Relaxed point defects in Ca2Ge7O16 (P-4b2)

Each is one defect in a periodic cell, named by the atoms that it adds and removes. Nearby atoms may have rearranged, and its site needn't be the most stable one. Unless it was free, the lattice is the bulk crystal's, which may come from another functional.

Fe in place of one Ca atom (Ca7FeGe28O64, charge +1, atomic moments summing to 4.9 μB), loosely relaxed in HSE06:
100
Lattice="0 0 9.3027 11.3725 0 0 0 11.3725 0" pbc="T T T"
Ca 3.814 1.875 -0.001
Ca 9.544 3.772 0.019
Ge 1.601 4.261 0.046
Ca 7.467 9.401 0.052
O 8.173 0.246 1.045
O 3.53 8.251 0.998
O 3.149 11.046 1.013
O 5.684 1.212 1.138
O 1.968 2.72 1.081
O 7.627 2.954 1.065
O 2.52 5.453 1.095
O 8.927 6.001 1.052
O 0.128 7.078 1.133
O 9.438 8.669 1.057
O 0.064 4.432 1.165
O 5.515 9.891 1.239
O 10.568 1.713 1.519
O 6.454 7.343 1.51
O 0.794 9.701 1.49
O 4.911 4.028 1.563
Ge 4.878 7.878 2.199
Ge 10.623 9.233 2.249
Ge 9.263 0.768 2.326
Ge 0.749 2.189 2.255
Ge 6.457 3.515 2.272
Ge 7.787 6.457 2.332
Ge 2.088 10.618 2.349
Ge 5.647 11.303 2.349
Ge 3.613 4.951 2.388
Ge 0.088 5.736 2.351
O 1.495 0.762 3.032
O 7.273 4.913 3.035
O 9.891 10.645 3.036
O 4.207 6.464 3.069
O 1.397 5.726 3.523
O 10.099 5.708 3.474
O 6.996 11.307 3.492
O 4.3 11.369 3.486
O 8.72 1.898 3.574
O 6.022 2.433 3.594
O 0.346 3.247 3.608
O 3.068 3.794 3.618
O 8.344 7.615 3.552
O 11.06 8.155 3.575
O 5.302 8.875 3.604
O 2.622 9.438 3.552
Ge 7.23 1.455 4.643
Ge 9.84 7.196 4.63
Ge 4.104 9.856 4.642
Ca 3.864 1.914 4.676
Ca 9.547 3.79 4.668
Ge 1.563 4.202 4.666
Ca 1.836 7.623 4.684
Ca 7.49 9.419 4.706
O 8.197 0.259 5.702
O 1.972 2.695 5.737
O 7.655 2.962 5.713
O 8.902 5.975 5.675
O 3.688 8.366 5.747
O 9.427 8.696 5.707
O 3.157 11.068 5.695
O 5.717 1.275 5.831
O 0.065 4.435 5.828
O 2.472 5.413 5.779
O 5.606 9.981 5.848
O 11.343 7.11 5.882
O 4.914 3.975 6.169
O 6.535 7.394 6.175
O 0.802 9.772 6.169
O 10.601 1.692 6.253
Ge 0.785 2.193 6.947
Ge 6.463 3.485 6.908
Ge 4.958 7.858 6.869
Ge 10.659 9.198 6.877
Ge 9.283 0.732 7.006
Ge 3.654 4.932 6.996
Ge 0.111 5.748 7.007
Ge 7.818 6.435 6.98
Ge 2.114 10.625 7.044
Ge 5.626 11.324 6.997
O 7.262 4.902 7.679
O 4.333 6.397 7.669
O 9.872 10.584 7.699
O 1.554 0.786 7.76
O 4.207 11.27 8.088
O 8.698 1.873 8.232
O 0.401 3.369 8.224
O 10.137 5.708 8.159
O 1.417 5.977 8.246
O 8.396 7.609 8.192
O 6.933 11.299 8.177
O 5.995 2.438 8.252
O 3.054 3.837 8.255
O 11.148 8.216 8.315
O 5.296 8.866 8.28
O 2.477 9.321 8.285
Ge 7.2 1.451 9.298
Ge 9.855 7.191 9.282
Fe 1.604 7.717 9.279
Ge 4.044 9.782 9.296

Fe in place of one Ca atom (Ca7FeGe28O64, atomic moments summing to 3.9 μB), relaxed in HSE06:
100
Lattice="0 0 9.3027 11.3725 0 0 0 11.3725 0" pbc="T T T"
Ca 3.827 1.886 0.019
Ca 9.556 3.77 0.031
Ge 1.576 4.248 0.019
Ca 7.488 9.423 0.034
Ge 4.082 9.805 0.006
O 8.186 0.267 1.042
O 8.906 5.989 1.041
O 3.63 8.292 1.029
O 3.18 11.063 1.049
O 1.966 2.712 1.077
O 7.639 2.974 1.069
O 2.52 5.422 1.078
O 0.057 7.069 1.131
O 9.412 8.676 1.062
O 5.705 1.265 1.163
O 0.058 4.401 1.182
O 5.586 9.952 1.213
O 10.577 1.687 1.536
O 6.465 7.339 1.521
O 0.755 9.786 1.51
O 4.905 4.025 1.564
Ge 4.896 7.856 2.221
Ge 10.615 9.222 2.242
Ge 9.266 0.757 2.344
Ge 0.756 2.193 2.261
Ge 6.452 3.516 2.27
Ge 0.067 5.749 2.328
Ge 7.794 6.45 2.334
Ge 5.659 11.325 2.343
Ge 3.59 4.94 2.383
Ge 2.083 10.632 2.356
O 7.26 4.914 3.042
O 1.527 0.787 3.055
O 4.207 6.442 3.081
O 9.848 10.618 3.054
O 4.329 0.01 3.503
O 1.385 5.714 3.502
O 10.091 5.698 3.475
O 7.009 11.33 3.489
O 8.722 1.91 3.575
O 6.022 2.455 3.61
O 0.334 3.228 3.624
O 3.049 3.77 3.604
O 8.344 7.609 3.556
O 11.061 8.157 3.577
O 5.317 8.888 3.6
O 2.622 9.457 3.568
Ge 7.232 1.469 4.645
Ge 9.845 7.188 4.627
Ge 4.118 9.868 4.645
Ca 3.86 1.917 4.688
Ca 9.549 3.795 4.666
Ge 1.549 4.199 4.664
Ca 1.84 7.609 4.676
Ca 7.503 9.432 4.688
O 8.198 0.269 5.694
O 1.966 2.691 5.739
O 7.66 2.973 5.718
O 2.494 5.408 5.738
O 8.886 5.973 5.67
O 3.705 8.367 5.736
O 9.42 8.691 5.698
O 3.172 11.069 5.713
O 5.726 1.3 5.842
O 0.057 4.408 5.837
O 11.344 7.071 5.847
O 5.627 10.005 5.837
O 10.6 1.668 6.231
O 4.899 3.976 6.168
O 6.52 7.381 6.167
O 0.789 9.764 6.179
Ge 0.778 2.175 6.943
Ge 6.449 3.489 6.901
Ge 4.955 7.851 6.881
Ge 10.634 9.2 6.885
Ge 9.273 0.743 7.005
Ge 3.624 4.923 6.999
Ge 0.067 5.735 7.008
Ge 7.811 6.434 6.983
Ge 2.112 10.61 7.047
Ge 5.643 11.336 7.001
O 7.225 4.911 7.675
O 4.304 6.395 7.67
O 9.847 10.593 7.699
O 1.55 0.773 7.751
O 10.078 5.685 8.14
O 4.264 11.318 8.12
O 8.707 1.898 8.228
O 3.048 3.796 8.24
O 1.38 5.84 8.212
O 8.36 7.601 8.206
O 6.971 11.328 8.162
O 6.003 2.457 8.262
O 0.366 3.289 8.253
O 11.079 8.182 8.264
O 5.327 8.885 8.261
O 2.552 9.377 8.282
Fe 1.68 7.668 9.248
Ge 7.212 1.47 9.3
Ge 9.855 7.19 9.282

Fe in place of one Ca atom (Ca7FeGe28O64, charge -1, atomic moments summing to 3.2 μB), loosely relaxed in HSE06:
100
Lattice="0 0 9.3027 11.3725 0 0 0 11.3725 0" pbc="T T T"
Ca 3.812 1.87 0.005
Ca 9.54 3.79 0.019
Ge 1.571 4.239 0.018
Ca 7.501 9.437 0.027
Ge 4.092 9.797 0.008
O 8.178 0.271 1.04
O 8.911 5.988 1.039
O 3.635 8.286 1.032
O 3.184 11.062 1.045
O 1.963 2.703 1.076
O 7.638 2.984 1.066
O 2.511 5.418 1.08
O 0.059 7.077 1.136
O 9.417 8.686 1.069
O 5.697 1.283 1.162
O 0.049 4.399 1.178
O 5.601 9.967 1.199
O 10.583 1.664 1.537
O 6.459 7.313 1.517
O 0.75 9.819 1.52
O 4.908 4.042 1.557
Ge 4.898 7.836 2.228
Ge 9.257 0.756 2.35
Ge 0.756 2.182 2.266
Ge 6.45 3.521 2.27
Ge 0.066 5.745 2.325
Ge 7.801 6.443 2.339
Ge 10.618 9.236 2.254
Ge 5.662 11.333 2.336
Ge 3.585 4.935 2.385
Ge 2.097 10.636 2.366
O 1.556 0.797 3.077
O 7.273 4.906 3.059
O 4.189 6.437 3.101
O 9.825 10.617 3.077
O 4.327 -0.001 3.493
O 1.381 5.71 3.505
O 10.084 5.705 3.468
O 7.01 11.34 3.484
O 8.714 1.924 3.571
O 6.008 2.454 3.605
O 0.324 3.229 3.619
O 3.043 3.759 3.601
O 8.347 7.616 3.554
O 11.069 8.165 3.585
O 5.333 8.882 3.595
O 2.633 9.441 3.565
Ge 7.224 1.478 4.645
Ge 9.846 7.194 4.63
Ge 4.129 9.854 4.644
Ca 3.843 1.897 4.677
Ca 9.539 3.804 4.659
Ge 1.545 4.192 4.664
Ca 1.845 7.605 4.675
Ca 7.513 9.443 4.674
O 8.19 0.273 5.693
O 1.966 2.687 5.74
O 7.656 2.98 5.716
O 2.491 5.407 5.736
O 8.891 5.969 5.67
O 3.712 8.354 5.738
O 9.416 8.694 5.703
O 3.178 11.062 5.708
O 5.716 1.304 5.837
O 0.05 4.402 5.833
O 11.347 7.069 5.844
O 5.638 10.009 5.828
O 10.599 1.658 6.217
O 4.905 3.993 6.162
O 6.517 7.355 6.161
O 0.788 9.772 6.178
Ge 0.772 2.168 6.942
Ge 6.449 3.5 6.905
Ge 4.959 7.831 6.887
Ge 10.631 9.212 6.89
Ge 9.267 0.747 7.007
Ge 3.618 4.92 7.001
Ge 0.064 5.731 7.005
Ge 7.821 6.433 6.991
Ge 5.646 11.338 6.994
Ge 2.121 10.606 7.051
O 7.247 4.904 7.695
O 4.294 6.388 7.693
O 9.836 10.599 7.715
O 1.562 0.775 7.758
O 10.071 5.695 8.133
O 4.266 11.31 8.115
O 8.703 1.914 8.224
O 0.354 3.289 8.247
O 3.043 3.784 8.235
O 1.38 5.834 8.209
O 8.361 7.615 8.206
O 6.977 11.337 8.155
O 5.991 2.458 8.257
O 11.085 8.184 8.262
O 5.34 8.881 8.257
O 2.56 9.359 8.281
Ge 7.208 1.482 9.297
Ge 9.856 7.203 9.285
Fe 1.698 7.662 9.252

Fe in place of one Ca atom (Ca7FeGe28O64, charge +4), loosely relaxed in HSE06:
100
Lattice="0 0 9.3027 11.3725 0 0 0 11.3725 0" pbc="T T T"
Ge 7.156 1.468 0.012
Ca 3.768 1.848 0.004
Fe 2.566 7.056 0.006
Ca 7.52 9.477 0.064
O 1.297 7.81 0.447
O 3.78 8.087 0.91
O 0.066 4.827 0.998
O 2.686 5.581 0.954
O 8.949 5.983 1.028
O 9.521 8.587 0.979
O 3.136 11.013 1.002
O 8.142 0.272 1.054
O 5.634 1.211 1.136
O 7.575 2.968 1.079
O 1.897 2.849 1.156
O 5.51 9.866 1.271
O 6.515 7.29 1.513
O 10.536 1.668 1.594
O 4.88 4.105 1.595
O 0.688 9.89 1.563
Ge 0.728 2.091 2.263
Ge 6.433 3.534 2.3
Ge 7.839 6.411 2.349
Ge 5.028 7.86 2.271
Ge 10.557 9.254 2.258
Ge 5.636 11.314 2.345
Ge 9.161 0.771 2.397
Ge 2.109 10.623 2.369
Ge 3.669 4.994 2.527
Ge 0.027 5.093 2.708
O 1.607 0.815 3.092
O 7.246 4.918 3.069
O 9.704 10.579 3.068
O 4.169 6.539 3.15
O 11.042 8.027 3.418
O 0.302 3.395 3.468
O 9.973 5.584 3.539
O 1.475 5.663 3.494
O 8.357 7.62 3.529
O 2.671 9.387 3.483
O 4.28 11.323 3.467
O 6.985 11.37 3.477
O 8.68 1.95 3.624
O 5.949 2.459 3.604
O 5.383 8.888 3.646
O 3.071 3.783 3.668
Ca 3.775 1.807 4.643
Ge 9.821 7.211 4.605
Ca 1.825 7.633 4.587
Ca 7.56 9.517 4.637
Ge 4.114 9.831 4.635
Ge 7.156 1.503 4.663
Ge 1.668 4.246 4.832
Ca 9.475 3.757 4.921
O 9.447 8.737 5.635
O 8.125 0.286 5.711
O 1.904 2.655 5.736
O 8.845 6.024 5.691
O 11.353 7.085 5.73
O 3.647 8.355 5.713
O 3.147 11.027 5.673
O 5.641 1.258 5.806
O 7.548 2.984 5.755
O 2.579 5.486 5.793
O 0.128 4.49 5.873
O 5.612 9.908 5.899
O 6.227 7.094 6.188
O 0.778 9.755 6.231
O 10.546 1.66 6.258
O 4.957 4.229 6.328
Ge 7.663 6.38 6.936
Ge 4.898 8.007 6.89
Ge 10.597 9.239 6.883
Ge 9.198 0.727 7.036
Ge 0.737 2.09 6.967
Ge 6.434 3.516 7.008
Ge 0.051 5.891 7.005
Ge 2.14 10.566 7.049
Ge 5.656 11.326 6.984
Ge 3.612 5.021 7.128
O 9.778 10.573 7.738
O 1.589 0.744 7.767
O 7.336 4.857 7.78
O 3.914 6.648 7.925
O 10.071 5.645 8.104
O 8.168 7.605 8.129
O 10.938 7.984 8.126
O 4.253 11.303 8.088
O 8.643 1.909 8.234
O 1.452 5.836 8.207
O 2.692 9.281 8.21
O 6.952 11.326 8.172
O 5.922 2.427 8.281
O 0.322 3.234 8.267
O 3.03 3.828 8.305
O 5.4 8.895 8.309
Ge 9.613 7.156 9.104
Ca 9.446 3.79 9.288
Ge 1.491 4.206 9.26
Ge 4.119 9.842 9.266
